Relaxed point defects in Zn4Se3S (P-43m)

Each is one defect in a periodic cell, named by the atoms that it adds and removes. Nearby atoms may have rearranged, and its site needn't be the most stable one. Unless it was free, the lattice is the bulk crystal's, which may come from another functional.

One interstitial H atom (HS6Se18Zn24, charge +1), loosely relaxed in r2SCAN:
49
Lattice="-5.5966 -5.5966 5.5966 -5.5966 5.5966 5.5966 -5.5966 0 -11.1933" pbc="T T T"
Zn -6.971 1.332 -6.944
Se -8.349 -2.751 -5.637
S -11.192 0.017 -5.595
S -5.581 0.026 -5.598
Se -8.384 2.793 -5.589
H -10.625 -5.071 -5.039
Zn -6.911 -1.318 -4.234
Zn -9.82 1.363 -4.229
Zn -4.224 1.385 -4.234
Zn -9.34 -3.734 -3.739
Se -13.979 0.001 -2.792
Se -8.394 -0.003 -2.805
Se -2.829 -0.029 -2.83
Se -11.18 2.794 -2.791
Se -5.602 2.793 -2.801
Se -11.232 -2.743 -2.749
Zn -4.264 -1.37 -1.375
Zn -12.517 1.334 -1.36
Zn -6.967 1.361 -1.371
Zn -9.819 -1.315 -1.315
Zn -9.856 4.232 -1.326
Se -8.384 -2.801 -0.007
S -11.182 0.016 0.024
S -5.609 -0.014 -0.021
Se -8.405 2.786 -0.014
Zn -12.518 -1.365 1.341
Zn -4.253 1.336 1.325
Zn -6.975 4.219 1.337
Zn -6.959 -1.357 1.356
Zn -9.813 1.373 1.381
Se -5.592 -2.795 2.796
Se -13.952 -0.036 2.839
Se -8.399 -0.015 2.796
Se -2.812 0.005 2.792
Se -11.207 2.786 2.791
Se -5.623 2.754 2.754
Zn -7.068 -4.168 4.128
Zn -4.167 4.108 4.116
Zn -9.837 -1.371 4.224
Zn -4.273 -1.331 4.231
Zn -6.973 1.344 4.222
Zn -12.51 1.349 4.279
S -5.8 5.373 5.396
Se -8.401 -2.801 5.603
S -11.182 -0.028 5.614
Se -8.443 2.753 5.573
Zn -6.964 -1.332 6.919
Zn -9.849 1.335 6.973
Zn -7.078 4.107 7.031

One interstitial H atom (HS6Se18Zn24, charge -1), loosely relaxed in r2SCAN:
49
Lattice="-5.5966 -5.5966 5.5966 -5.5966 5.5966 5.5966 -5.5966 0 -11.1933" pbc="T T T"
Zn -6.907 1.279 -7.023
Se -8.378 -2.769 -5.622
S -5.579 -0.033 -5.582
Se -8.377 2.566 -5.61
Zn -9.752 -4.311 -4.283
Zn -6.959 -1.364 -4.229
Zn -9.854 1.271 -4.217
Zn -4.295 1.404 -4.193
Se -11.174 -2.823 -2.833
Se -8.382 -0.028 -2.77
Se -2.828 0 -2.827
Se -11.161 2.813 -2.826
Zn -9.832 -1.397 -1.368
Zn -4.243 -1.348 -1.368
Zn -12.54 1.37 -1.4
Zn -6.934 1.41 -1.403
Zn -9.815 4.196 -1.31
Zn -15.049 -1.04 -0.988
Se -8.401 -2.797 0.036
S -11.128 0.032 -0.045
S -5.605 0.017 -0.012
S -0.1 0.04 0.015
Se -8.359 2.784 0.04
H -14.016 -0.148 0.065
Zn -12.861 -1.119 1.09
Zn -6.962 -1.338 1.361
Zn -9.81 1.35 1.375
Zn -4.289 1.404 1.394
Zn -6.904 4.191 1.433
Se -11.299 -2.708 2.708
Se -5.599 -2.807 2.779
Se -8.384 0.003 2.819
Se -2.815 -0.025 2.754
Se -11.196 2.783 2.807
Se -14.009 0.026 2.937
Se -5.485 2.885 2.888
Zn -7.005 -4.23 4.197
Zn -9.888 -1.394 4.182
Zn -4.237 -1.356 4.221
Zn -6.902 1.412 4.175
Zn -12.54 1.375 4.298
Se -8.443 -2.813 5.559
S -11.192 -0.024 5.608
S -5.621 -0.032 5.573
Se -8.401 2.787 5.558
Zn -6.966 -1.419 6.914
Zn -9.832 1.358 6.926
Zn -6.978 4.21 6.935
Se -8.343 0.025 8.296

One interstitial H atom (HS12Se36Zn48, atomic moments summing to 0.6 μB), relaxed in r2SCAN:
97
Lattice="5.5966 11.1933 5.5966 5.5966 5.5966 -11.1933 -5.5966 11.1933 -5.5966" pbc="T T T"
H 0.62 17.439 -16.167
Zn 1.587 18.396 -15.199
Se 2.803 11.194 -13.984
Se 0.001 13.997 -13.992
Se 2.869 16.795 -13.918
Zn 1.361 15.439 -12.553
Zn 4.234 23.741 -12.553
Zn 4.275 18.172 -12.506
Se 2.809 8.387 -11.193
S 5.596 11.189 -11.193
Se 2.792 13.987 -11.197
S 0.005 16.792 -11.186
S 5.6 16.775 -11.187
Se 2.806 19.609 -11.18
S 5.602 22.393 -11.186
Zn 4.242 9.834 -9.83
Zn 1.366 12.545 -9.835
Zn -1.363 15.424 -9.834
Zn 4.226 15.422 -9.831
Zn 1.376 18.155 -9.835
Zn 4.236 21.04 -9.818
Se 8.32 16.759 -8.466
Se 2.811 5.594 -8.394
Se -2.797 11.19 -8.38
Se 2.791 11.187 -8.395
Se 0 13.979 -8.407
Se 5.58 13.972 -8.404
Se 2.806 16.791 -8.395
Se 0.003 19.586 -8.397
Se 5.6 19.596 -8.393
Se 2.797 22.396 -8.383
Se 5.591 8.477 -8.309
Zn 4.246 6.958 -6.952
Zn 1.359 9.826 -6.959
Zn 4.22 12.548 -6.953
Zn 1.367 15.41 -6.979
Zn 6.937 15.409 -6.971
Zn 4.248 18.15 -6.96
Zn 1.359 21.026 -6.958
Zn 6.964 21.024 -6.954
Zn 4.241 23.752 -6.95
Zn 6.962 9.89 -6.902
Zn -1.354 12.555 -6.944
S 10.861 16.447 -5.926
S -0.001 5.594 -5.593
Se -2.799 8.4 -5.595
Se 2.786 8.383 -5.594
S 0.008 11.195 -5.59
S 5.557 11.198 -5.561
Se 8.315 13.916 -5.611
Se 2.795 13.99 -5.593
Se -2.716 14.072 -5.6
S 0.036 16.796 -5.633
S 5.601 16.782 -5.596
Se 2.814 19.596 -5.606
S 5.599 22.383 -5.597
Zn 1.392 18.128 -4.277
Zn 1.359 6.948 -4.23
Zn -1.361 9.844 -4.234
Zn 4.214 9.813 -4.226
Zn 6.912 12.531 -4.203
Zn 1.362 12.559 -4.215
Zn 9.727 15.317 -4.229
Zn 4.232 15.429 -4.233
Zn -1.303 15.484 -4.231
Zn 6.968 18.14 -4.238
Zn 4.237 21.029 -4.232
Se -0.017 19.514 -2.875
Se 0 2.79 -2.789
Se 2.798 5.59 -2.804
Se -0.004 8.393 -2.805
Se 2.796 11.193 -2.787
Se 0.011 14.009 -2.786
Se 5.587 14.001 -2.78
Se -2.793 16.787 -2.794
Se 2.807 16.799 -2.796
Se 5.601 19.583 -2.803
Zn 1.366 20.916 -1.464
Zn 1.361 4.237 -1.356
Zn -1.358 6.961 -1.358
Zn 4.24 6.95 -1.374
Zn 1.359 9.824 -1.368
Zn 1.372 15.441 -1.359
Zn 6.961 15.433 -1.359
Zn 4.242 18.155 -1.355
Zn 4.232 12.554 -1.349
Se 2.791 8.376 -0.014
S 5.595 11.188 0.006
Se 2.8 13.999 0.006
Se 8.39 13.987 0.006
Zn 4.222 9.816 1.344
Zn 1.334 12.57 1.335
Zn 1.367 6.947 1.365
Zn 6.96 12.544 1.373
Zn 4.239 15.43 1.369
Zn 1.369 18.149 1.369
Zn 4.13 12.55 4.13
